Relaxed structures: Cmcm CaSO4(010) on Ia-3 Lu2O3(100)

2 cells of CaSO4(010) on 1 of Lu2O3(100), with [10-1] along [001]; the film is strained by +4.2% and +3.9% in the plane and −1.9% along its normal. The learned potential PET-MAD placed the film on the substrate, for up to three pairs of terminations. DFT then relaxed up to 6 Å on each side of the interface, with the rest of the substrate held and the rest of the film rigid, and the same atoms of each slab alone.

The interface (24 Ca, 64 Lu, 192 O and 24 S atoms), relaxed in r2SCAN+rVV10:
304
Lattice="10.2395 0 0 0 10.2395 0 0 0 53.76" pbc="T T F"
O 6.517 3.846 6.593
O 8.832 6.405 6.59
Lu 7.676 5.127 7.732
Lu 5.659 2.553 7.826
Lu 9.704 7.688 7.828
Lu 2.559 0.004 8.219
O 3.798 1.747 8.614
O 1.325 8.504 8.613
O 6.686 1.093 8.902
O 9.054 3.707 8.886
O 6.299 6.54 8.883
O 8.674 9.147 8.9
O 1.27 1.055 9.393
O 6.228 3.75 9.431
O 9.127 6.491 9.43
O 3.849 9.192 9.394
Lu 7.818 2.479 10.125
Lu 7.538 7.766 10.123
Lu 5.226 0.359 10.234
Lu 10.132 9.886 10.234
Lu 2.593 2.447 10.319
Lu 2.527 7.798 10.32
Lu 9.99 4.841 10.351
Lu 5.369 5.402 10.351
O 9.189 1.201 11.316
O 3.978 3.891 11.271
O 1.143 6.353 11.27
O 6.17 9.043 11.317
O 3.575 1.12 11.599
O 1.203 3.571 11.567
O 3.92 6.671 11.566
O 1.545 9.122 11.599
O 6.389 1.565 11.746
O 8.62 3.979 11.681
O 6.742 6.266 11.679
O 8.974 8.679 11.746
Lu 7.679 0.001 12.528
Lu 2.561 5.123 12.457
Lu 4.814 2.562 12.837
Lu 9.9 2.554 12.845
Lu 0.304 7.681 12.838
Lu 5.458 7.688 12.844
Lu 2.559 0 13.192
Lu 7.678 5.121 13.232
O 1.23 1.562 13.98
O 6.349 3.558 13.98
O 9.01 6.682 13.98
O 3.89 8.678 13.98
O 8.678 1.11 14.1
O 3.558 4.01 14.1
O 1.562 6.229 14.1
O 6.682 9.13 14.1
O 4.01 1.23 14.432
O 9.13 3.89 14.432
O 6.229 6.349 14.432
O 1.11 9.01 14.432
Lu 0 0.339 15.43
Lu 2.56 2.56 15.43
Lu 7.68 2.56 15.43
Lu 5.12 4.78 15.43
Lu 0 5.459 15.43
Lu 2.56 7.68 15.43
Lu 7.68 7.68 15.43
Lu 5.12 9.9 15.43
O 6.229 1.23 16.428
O 1.11 3.89 16.428
O 4.01 6.349 16.428
O 9.13 9.01 16.428
O 1.562 1.11 16.76
O 6.682 4.01 16.76
O 8.678 6.229 16.761
O 3.558 9.13 16.761
O 9.01 1.562 16.881
O 3.89 3.558 16.881
O 1.23 6.682 16.881
O 6.349 8.678 16.881
Lu 7.68 0 17.651
Lu 2.56 5.12 17.651
Lu 0.339 2.56 17.99
Lu 5.459 2.56 17.99
Lu 4.78 7.68 17.99
Lu 9.9 7.68 17.99
Lu 2.56 0 18.33
Lu 7.68 5.12 18.33
O 3.89 1.562 19.1
O 9.01 3.558 19.1
O 6.349 6.682 19.1
O 1.23 8.678 19.1
O 6.682 1.11 19.22
O 1.562 4.01 19.22
O 3.558 6.229 19.22
O 8.678 9.13 19.22
O 1.11 1.23 19.552
O 6.229 3.89 19.552
O 9.13 6.349 19.552
O 4.01 9.01 19.552
Lu 5.12 0.339 20.55
Lu 2.56 2.56 20.55
Lu 7.68 2.56 20.55
Lu 0 4.78 20.55
Lu 5.12 5.459 20.55
Lu 2.56 7.68 20.55
Lu 7.68 7.68 20.55
Lu 0 9.9 20.55
O 9.13 1.23 21.548
O 4.01 3.89 21.548
O 1.11 6.349 21.548
O 6.229 9.01 21.548
O 3.558 1.11 21.88
O 8.678 4.01 21.88
O 6.682 6.229 21.88
O 1.562 9.13 21.88
O 6.349 1.562 22
O 1.23 3.558 22
O 3.89 6.682 22
O 9.01 8.678 22
Lu 2.56 5.119 22.705
Lu 7.678 0.003 22.764
Lu 4.766 2.519 23.12
Lu 9.931 2.552 23.117
Lu 0.359 7.714 23.125
Lu 5.426 7.689 23.122
Lu 7.684 5.124 23.489
Lu 2.562 10.234 23.47
O 3.476 3.945 24.242
O 8.717 1.118 24.318
O 1.259 1.562 24.256
O 6.321 3.583 24.339
O 1.648 6.286 24.252
O 3.86 8.668 24.28
O 6.632 9.136 24.315
O 9.053 6.66 24.355
O 4.029 1.169 24.668
O 9.1 3.884 24.659
O 6.271 6.363 24.662
O 1.091 9.057 24.677
Lu 4.891 4.83 25.492
Lu 0.241 5.396 25.504
Lu 7.714 2.419 25.59
Lu 7.654 7.85 25.576
Lu 0.066 0.391 25.753
Lu 2.678 2.474 25.779
Lu 2.452 7.753 25.812
Lu 5.044 9.84 25.778
O 6.411 1.041 26.405
O 8.932 9.23 26.436
O 1.113 3.772 26.539
O 4.005 6.435 26.524
O 3.954 3.688 26.904
O 1.182 6.522 26.932
O 1.605 1.116 27.213
O 9.018 1.716 27.17
O 6.353 8.526 27.152
O 3.562 9.038 27.279
Lu 7.658 0.035 27.731
Lu 2.578 5.097 27.799
Lu 0.496 2.628 28.213
Lu 4.731 7.502 28.216
O 4.645 1.497 28.771
O 6.436 3.251 28.829
O 0.725 8.524 28.987
Ca 2.605 10.237 28.963
O 9.262 6.731 29.125
O 1.796 3.868 29.286
O 3.634 6.075 29.296
O 8.615 9.069 29.28
S 5.738 2.128 29.508
S 9.717 8.061 29.568
O 6.795 1.044 29.75
O 0.777 1.343 30.144
Ca 7.846 4.957 30.117
O 6.277 6.767 30.091
O 9.454 3.134 30.195
O 4.699 8.549 30.256
O 5.228 2.643 30.804
Ca 3.03 4.704 30.928
S 0.072 2.272 31.081
S 5.477 7.579 31.072
O 9.768 8.111 31.052
Ca 8.014 9.93 31.304
O 0.984 3.051 31.93
O 4.648 6.725 31.942
O 9.447 1.481 31.988
O 6.398 8.321 31.972
O 3.664 0.683 32.18
O 7.078 4.086 32.186
O 8.823 5.722 32.163
O 1.977 9.154 32.175
Ca 5.32 2.287 33.048
S 2.82 10.034 32.998
S 7.957 4.912 33.057
Ca 0.359 7.514 33.051
O 1.969 5.701 33.222
O 7.057 0.595 33.282
O 3.711 4.076 33.294
O 8.831 9.213 33.348
O 1.957 0.62 33.909
O 8.777 4.05 33.936
O 7.138 5.787 33.926
O 3.68 9.21 33.91
Ca 0.276 2.32 34.182
S 2.821 4.91 34.151
Ca 5.359 7.506 34.173
S 7.933 10.037 34.188
O 8.737 0.7 35.038
O 1.994 4.034 35.042
O 3.618 5.819 35.038
O 7.114 9.153 35.042
O 4.558 1.472 35.19
O 6.175 3.261 35.187
O 9.678 6.592 35.19
O 1.055 8.381 35.187
Ca 7.926 4.927 36.036
Ca 2.806 10.046 36.036
S 5.366 2.369 36.054
S 0.246 7.488 36.054
O 1.133 1.561 36.337
O 9.592 3.171 36.337
O 6.253 6.681 36.337
O 4.473 8.291 36.337
O 6.252 1.558 36.924
O 4.476 3.176 36.925
O 1.132 6.678 36.924
O 9.595 8.295 36.925
S 0.243 2.368 37.21
Ca 2.807 4.928 37.225
S 5.363 7.487 37.21
Ca 7.927 10.047 37.225
O 9.673 1.474 38.074
O 1.058 3.26 38.07
O 4.554 6.594 38.074
O 6.178 8.379 38.07
O 3.615 0.701 38.219
O 7.118 4.032 38.222
O 8.735 5.821 38.219
O 1.998 9.152 38.222
Ca 5.366 2.367 39.068
S 7.926 4.928 39.086
Ca 0.246 7.487 39.068
S 2.806 10.048 39.086
O 7.033 0.612 39.369
O 3.693 4.121 39.37
O 1.913 5.731 39.369
O 8.813 9.241 39.37
O 1.916 0.616 39.957
O 8.812 4.118 39.956
O 7.036 5.736 39.957
O 3.692 9.237 39.956
S 2.803 4.927 40.242
S 7.923 10.047 40.242
Ca 0.247 2.368 40.257
Ca 5.367 7.487 40.257
O 8.737 0.7 41.102
O 1.994 4.034 41.106
O 3.618 5.819 41.102
O 7.114 9.153 41.106
O 4.558 1.472 41.254
O 6.175 3.261 41.252
O 9.678 6.592 41.254
O 1.055 8.381 41.252
S 5.367 2.367 42.108
S 0.248 7.487 42.108
Ca 7.928 4.927 42.178
Ca 2.808 10.046 42.178
O 1.083 1.519 42.398
O 9.645 3.214 42.396
O 6.203 6.639 42.398
O 4.525 8.333 42.396
O 6.241 1.561 42.998
O 4.494 3.174 42.997
O 1.122 6.68 42.998
O 9.613 8.294 42.997
S 0.245 2.368 43.279
Ca 2.81 4.927 43.338
S 5.365 7.488 43.279
Ca 7.929 10.046 43.338
O 9.636 1.526 44.155
O 1.094 3.213 44.151
O 4.516 6.646 44.155
O 6.214 8.333 44.151
O 3.659 0.652 44.432
O 7.073 4.081 44.434
O 8.779 5.771 44.432
O 1.954 9.201 44.434
Ca 5.367 2.365 45.035
Ca 0.248 7.485 45.035
S 7.926 4.927 45.339
S 2.806 10.047 45.339
O 7.073 0.656 45.442
O 3.663 4.075 45.442
O 1.953 5.776 45.442
O 8.783 9.194 45.442
O 1.948 0.673 46.166
O 8.784 4.065 46.169
O 7.068 5.793 46.166
O 3.664 9.184 46.169
Ca 0.247 2.367 46.295
Ca 5.367 7.487 46.295
S 2.807 4.924 46.352
S 7.926 10.044 46.352
O 8.8 0.679 47.145
O 1.931 4.047 47.14
O 3.68 5.799 47.145
O 7.05 9.167 47.14

The strained slab of Cmcm CaSO4(010) alone (24 Ca, 96 O and 24 S atoms), relaxed in r2SCAN+rVV10:
144
Lattice="10.2395 0 0 0 10.2395 0 0 0 32" pbc="T T F"
O 4.507 1.477 7.017
O 6.255 3.231 7.016
O 9.626 6.597 7.017
O 1.134 8.351 7.016
S 5.381 2.355 7.806
S 0.261 7.474 7.806
Ca 7.941 4.913 7.864
Ca 2.821 10.033 7.864
O 1.117 1.488 7.994
O 9.646 3.219 7.994
O 6.237 6.608 7.994
O 4.525 8.339 7.994
O 6.234 1.504 8.717
O 4.528 3.205 8.717
O 1.115 6.624 8.717
O 9.648 8.325 8.717
S 0.262 2.354 8.822
S 5.381 7.474 8.822
Ca 2.821 4.914 9.114
Ca 7.94 10.034 9.114
O 9.647 1.51 9.729
O 1.115 3.197 9.729
O 4.528 6.63 9.728
O 6.235 8.317 9.729
O 3.67 0.637 9.995
O 7.095 4.071 9.996
O 8.79 5.757 9.995
O 1.975 9.191 9.996
Ca 5.381 2.355 10.815
Ca 0.262 7.474 10.815
S 7.942 4.915 10.873
S 2.823 10.034 10.873
O 7.07 0.604 11.147
O 3.692 4.105 11.147
O 1.95 5.723 11.147
O 8.812 9.224 11.147
O 1.984 0.642 11.755
O 8.782 4.069 11.756
O 7.104 5.762 11.755
O 3.662 9.189 11.756
Ca 0.263 2.355 11.977
S 2.822 4.915 12.037
Ca 5.382 7.474 11.977
S 7.942 10.035 12.037
O 8.755 0.69 12.891
O 2.011 4.024 12.895
O 3.635 5.809 12.891
O 7.131 9.143 12.895
O 4.576 1.462 13.043
O 6.192 3.251 13.04
O 9.695 6.582 13.043
O 1.073 8.37 13.04
S 5.383 2.358 13.907
Ca 7.943 4.916 13.889
S 0.263 7.478 13.907
Ca 2.823 10.036 13.889
O 1.151 1.551 14.19
O 9.61 3.161 14.19
O 6.27 6.671 14.19
O 4.49 8.281 14.19
O 6.269 1.548 14.777
O 4.493 3.166 14.777
O 1.15 6.667 14.777
O 9.613 8.285 14.777
S 0.261 2.357 15.063
Ca 2.825 4.917 15.078
S 5.38 7.477 15.063
Ca 7.944 10.037 15.078
O 9.691 1.464 15.927
O 1.075 3.249 15.923
O 4.571 6.583 15.927
O 6.195 8.369 15.923
O 3.632 0.691 16.072
O 7.136 4.022 16.075
O 8.752 5.811 16.072
O 2.016 9.142 16.075
Ca 5.383 2.357 16.921
S 7.943 4.918 16.939
Ca 0.263 7.476 16.921
S 2.823 10.038 16.939
O 7.05 0.601 17.222
O 3.711 4.111 17.223
O 1.93 5.721 17.222
O 8.83 9.231 17.223
O 1.933 0.606 17.81
O 8.829 4.107 17.809
O 7.053 5.725 17.81
O 3.709 9.227 17.809
Ca 0.265 2.357 18.11
S 2.82 4.917 18.095
Ca 5.384 7.477 18.11
S 7.94 10.037 18.095
O 8.755 0.69 18.955
O 2.011 4.024 18.959
O 3.635 5.809 18.955
O 7.131 9.143 18.959
O 4.576 1.462 19.107
O 6.192 3.251 19.104
O 9.695 6.582 19.107
O 1.073 8.37 19.104
S 5.385 2.357 19.961
Ca 7.946 4.916 20.031
S 0.265 7.476 19.961
Ca 2.826 10.036 20.031
O 9.662 3.204 20.249
O 4.543 8.323 20.249
O 1.101 1.509 20.251
O 6.22 6.629 20.251
O 6.259 1.55 20.851
O 4.511 3.164 20.85
O 1.139 6.67 20.851
O 9.631 8.284 20.85
S 0.262 2.358 21.132
S 5.382 7.478 21.132
Ca 2.827 4.917 21.191
Ca 7.947 10.036 21.191
O 9.653 1.516 22.008
O 1.111 3.203 22.004
O 4.534 6.636 22.008
O 6.231 8.322 22.004
O 3.676 0.641 22.285
O 7.091 4.071 22.287
O 8.796 5.761 22.285
O 1.971 9.19 22.287
Ca 5.385 2.355 22.889
Ca 0.265 7.474 22.889
S 7.943 4.917 23.192
S 2.823 10.037 23.192
O 7.09 0.646 23.295
O 3.68 4.064 23.295
O 1.97 5.766 23.295
O 8.8 9.184 23.295
O 1.965 0.663 24.019
O 8.801 4.054 24.022
O 7.085 5.783 24.019
O 3.682 9.174 24.022
Ca 0.264 2.357 24.148
Ca 5.384 7.476 24.148
S 2.824 4.914 24.206
S 7.944 10.034 24.206
O 8.817 0.669 24.998
O 1.948 4.037 24.993
O 3.697 5.789 24.998
O 7.068 9.157 24.993

The interface (24 Ca, 64 Lu, 192 O and 24 S atoms), relaxed in r2SCAN+rVV10:
304
Lattice="10.2395 0 0 0 10.2395 0 0 0 56" pbc="T T F"
O 8.641 6.395 7.539
Lu 4.771 7.437 8.745
Lu 9.754 7.615 8.746
Lu 7.916 5.096 8.996
Lu 2.535 0.127 9.082
O 1.357 8.552 9.477
O 3.85 1.578 9.716
O 6.37 6.756 9.696
O 9.248 3.618 9.754
O 3.634 6.191 9.803
O 4.071 9.027 9.84
O 8.786 9.011 9.83
O 6.956 0.855 9.967
O 6.459 3.995 10.184
O 1.242 1.13 10.276
O 9.104 6.34 10.311
Lu 7.758 2.461 10.929
Lu 5.287 0.431 10.97
Lu 2.547 7.615 11.144
Lu 10.178 9.929 11.149
Lu 2.668 2.428 11.241
Lu 5.215 5.334 11.158
Lu 7.63 7.798 11.184
Lu 10.121 4.731 11.295
O 1.131 6.339 12.15
O 9.194 1.216 12.234
O 4.031 3.875 12.202
O 6.14 9.032 12.197
O 3.576 1.097 12.533
O 1.256 3.55 12.528
O 6.685 6.244 12.517
O 1.57 9.105 12.457
O 6.373 1.624 12.604
O 8.688 4.011 12.578
O 3.877 6.683 12.62
O 8.98 8.693 12.669
Lu 7.64 0.053 13.399
Lu 2.584 5.116 13.41
Lu 4.822 2.536 13.75
Lu 0.331 7.689 13.742
Lu 5.445 7.681 13.741
Lu 9.899 2.548 13.758
Lu 7.667 5.125 14.097
Lu 2.564 10.225 14.077
O 1.23 1.562 14.883
O 6.349 3.558 14.883
O 9.01 6.682 14.883
O 3.89 8.678 14.883
O 8.678 1.11 15.003
O 3.558 4.01 15.003
O 1.562 6.229 15.003
O 6.682 9.13 15.003
O 4.01 1.23 15.335
O 9.13 3.89 15.335
O 6.229 6.349 15.335
O 1.11 9.01 15.335
Lu 0 0.339 16.333
Lu 2.56 2.56 16.333
Lu 7.68 2.56 16.333
Lu 5.12 4.78 16.333
Lu 0 5.459 16.333
Lu 2.56 7.68 16.333
Lu 7.68 7.68 16.333
Lu 5.12 9.9 16.333
O 6.229 1.23 17.331
O 1.11 3.89 17.331
O 4.01 6.349 17.331
O 9.13 9.01 17.331
O 1.562 1.11 17.663
O 6.682 4.01 17.663
O 8.678 6.229 17.663
O 3.558 9.13 17.663
O 9.01 1.562 17.783
O 3.89 3.558 17.783
O 1.23 6.682 17.783
O 6.349 8.678 17.783
Lu 7.68 0 18.553
Lu 2.56 5.12 18.553
Lu 0.339 2.56 18.893
Lu 5.459 2.56 18.893
Lu 4.78 7.68 18.893
Lu 9.9 7.68 18.893
Lu 2.56 0 19.232
Lu 7.68 5.12 19.232
O 3.89 1.562 20.002
O 9.01 3.558 20.002
O 6.349 6.682 20.002
O 1.23 8.678 20.002
O 6.682 1.11 20.122
O 1.562 4.01 20.122
O 3.558 6.229 20.122
O 8.678 9.13 20.122
O 1.11 1.23 20.455
O 6.229 3.89 20.455
O 9.13 6.349 20.455
O 4.01 9.01 20.455
Lu 5.12 0.339 21.453
Lu 2.56 2.56 21.453
Lu 7.68 2.56 21.453
Lu 0 4.78 21.453
Lu 5.12 5.459 21.453
Lu 2.56 7.68 21.453
Lu 7.68 7.68 21.453
Lu 0 9.9 21.453
O 9.13 1.23 22.45
O 4.01 3.89 22.45
O 1.11 6.349 22.45
O 6.229 9.01 22.45
O 3.558 1.11 22.783
O 8.678 4.01 22.783
O 6.682 6.229 22.783
O 1.562 9.13 22.783
O 6.349 1.562 22.903
O 1.23 3.558 22.903
O 3.89 6.682 22.903
O 9.01 8.678 22.903
Lu 7.672 0.018 23.68
Lu 2.572 5.111 23.657
Lu 4.796 2.547 24.015
Lu 9.903 2.563 24.003
Lu 0.339 7.692 24.026
Lu 5.424 7.698 24.012
Lu 7.696 5.139 24.364
Lu 2.592 10.206 24.36
O 1.264 1.562 25.064
O 6.391 3.565 25.098
O 8.68 1.145 25.239
O 3.584 3.988 25.203
O 1.546 6.209 25.203
O 3.889 8.657 25.196
O 6.621 9.17 25.237
O 9.023 6.674 25.292
O 6.234 6.365 25.537
O 1.115 9.015 25.529
O 4.058 1.203 25.591
O 9.169 3.918 25.593
Lu 0.07 0.352 26.535
Lu 2.608 2.524 26.509
Lu 5.11 4.828 26.535
Lu 0.159 5.48 26.537
Lu 7.566 7.824 26.49
Lu 7.736 2.623 26.563
Lu 2.533 7.674 26.681
Lu 4.976 9.818 26.773
O 9.006 9.132 27.33
O 3.775 6.137 27.38
O 1.171 3.886 27.586
O 1.611 1.157 27.825
O 6.214 1.263 27.75
O 6.705 4.008 27.887
O 9.075 1.673 28.034
O 3.911 3.488 28.002
O 1.173 6.617 28.037
O 6.402 8.711 27.996
O 3.397 9.107 27.993
Lu 7.74 10.19 28.515
Lu 2.525 5.134 28.766
Lu 0.646 2.42 29.049
Lu 5.508 2.808 28.983
Ca 2.777 8.917 29.976
O 4.104 6.484 30.229
O 1.952 3.622 30.308
O 0.666 0.212 30.382
O 5.865 4.802 30.464
O 8.532 9.817 30.519
O 9.292 1.892 30.836
O 4.356 0.283 31.001
S 9.628 0.459 31.056
O 6.078 1.961 31.091
S 5.075 5.871 31.146
O 1 6.9 31.309
Ca 7.826 3.709 31.41
O 9.43 5.276 31.356
O 5.997 6.858 31.762
S 5.218 1.02 31.933
S 0.093 6.146 32.155
O 4.33 5.216 32.261
Ca 2.554 3.74 32.364
Ca 7.713 8.546 32.444
O 9.638 0.123 32.471
O 6.118 0.124 32.701
O 4.435 1.827 32.901
O 9.472 7.044 33.01
O 0.846 5.292 33.145
O 3.545 7.859 33.44
O 8.617 2.727 33.451
O 6.909 4.414 33.451
O 1.851 9.628 33.458
S 7.746 3.55 34.325
Ca 5.089 6.152 34.258
S 2.671 8.709 34.257
Ca 0.144 0.919 34.393
O 1.742 2.716 34.497
O 6.82 7.818 34.532
O 3.485 4.343 34.589
O 8.56 9.436 34.556
O 1.792 7.855 35.129
O 6.886 2.678 35.162
O 8.564 4.388 35.227
O 3.508 9.514 35.214
Ca 0.087 6.143 35.35
Ca 5.115 0.977 35.4
S 2.592 3.522 35.428
S 7.694 8.625 35.437
O 3.383 2.61 36.3
O 1.759 4.395 36.296
O 8.502 7.729 36.3
O 6.879 9.515 36.296
O 0.818 0.048 36.448
O 9.441 1.837 36.445
O 5.938 5.168 36.448
O 4.321 6.957 36.445
S 0.011 0.945 37.312
Ca 7.69 3.503 37.294
S 5.131 6.064 37.312
Ca 2.571 8.622 37.294
O 4.243 0.137 37.596
O 6.024 1.747 37.595
O 9.363 5.257 37.596
O 0.904 6.867 37.595
O 9.364 0.134 38.182
O 0.901 1.752 38.183
O 4.244 5.253 38.182
O 6.021 6.871 38.183
S 5.133 0.943 38.468
Ca 2.569 3.504 38.483
S 0.014 6.063 38.468
Ca 7.689 8.623 38.483
O 5.943 0.05 39.332
O 4.319 1.835 39.328
O 0.823 5.17 39.332
O 9.438 6.955 39.328
O 8.498 2.608 39.48
O 6.881 4.397 39.477
O 3.378 7.728 39.48
O 1.762 9.516 39.477
Ca 0.011 0.943 40.326
S 7.691 3.504 40.344
Ca 5.13 6.062 40.326
S 2.571 8.624 40.344
O 1.683 2.697 40.628
O 3.464 4.307 40.627
O 6.803 7.817 40.628
O 8.583 9.427 40.627
O 6.804 2.694 41.214
O 8.58 4.311 41.215
O 1.684 7.813 41.214
O 3.461 9.431 41.215
Ca 5.129 0.944 41.515
S 2.574 3.503 41.5
Ca 0.009 6.063 41.515
S 7.693 8.623 41.5
O 3.383 2.61 42.364
O 1.759 4.395 42.36
O 8.502 7.729 42.364
O 6.879 9.515 42.36
O 0.818 0.048 42.512
O 9.441 1.837 42.51
O 5.938 5.168 42.512
O 4.321 6.957 42.51
S 0.009 0.943 43.366
Ca 7.688 3.503 43.436
S 5.129 6.063 43.366
Ca 2.568 8.622 43.436
O 4.293 0.095 43.656
O 5.971 1.79 43.654
O 9.413 5.215 43.656
O 0.851 6.909 43.654
O 9.375 0.137 44.257
O 0.883 1.75 44.255
O 4.255 5.256 44.257
O 6.003 6.87 44.255
S 5.131 0.944 44.538
S 0.012 6.064 44.538
Ca 2.567 3.503 44.596
Ca 7.687 8.623 44.596
O 5.98 0.102 45.413
O 4.282 1.789 45.409
O 0.86 5.222 45.413
O 9.402 6.909 45.409
O 8.543 2.657 45.692
O 6.837 4.347 45.69
O 3.423 7.777 45.692
O 1.717 9.467 45.69
Ca 0.009 0.941 46.294
Ca 5.129 6.061 46.294
S 7.69 3.503 46.597
S 2.571 8.623 46.597
O 1.713 2.651 46.7
O 3.424 4.352 46.7
O 6.833 7.77 46.7
O 8.543 9.471 46.7
O 6.832 2.64 47.427
O 8.548 4.369 47.424
O 1.712 7.76 47.427
O 3.429 9.488 47.424
Ca 5.13 0.943 47.553
S 2.57 3.5 47.611
Ca 0.01 6.062 47.553
S 7.69 8.62 47.611
O 3.446 2.623 48.398
O 1.697 4.375 48.403
O 8.566 7.743 48.398
O 6.816 9.495 48.403
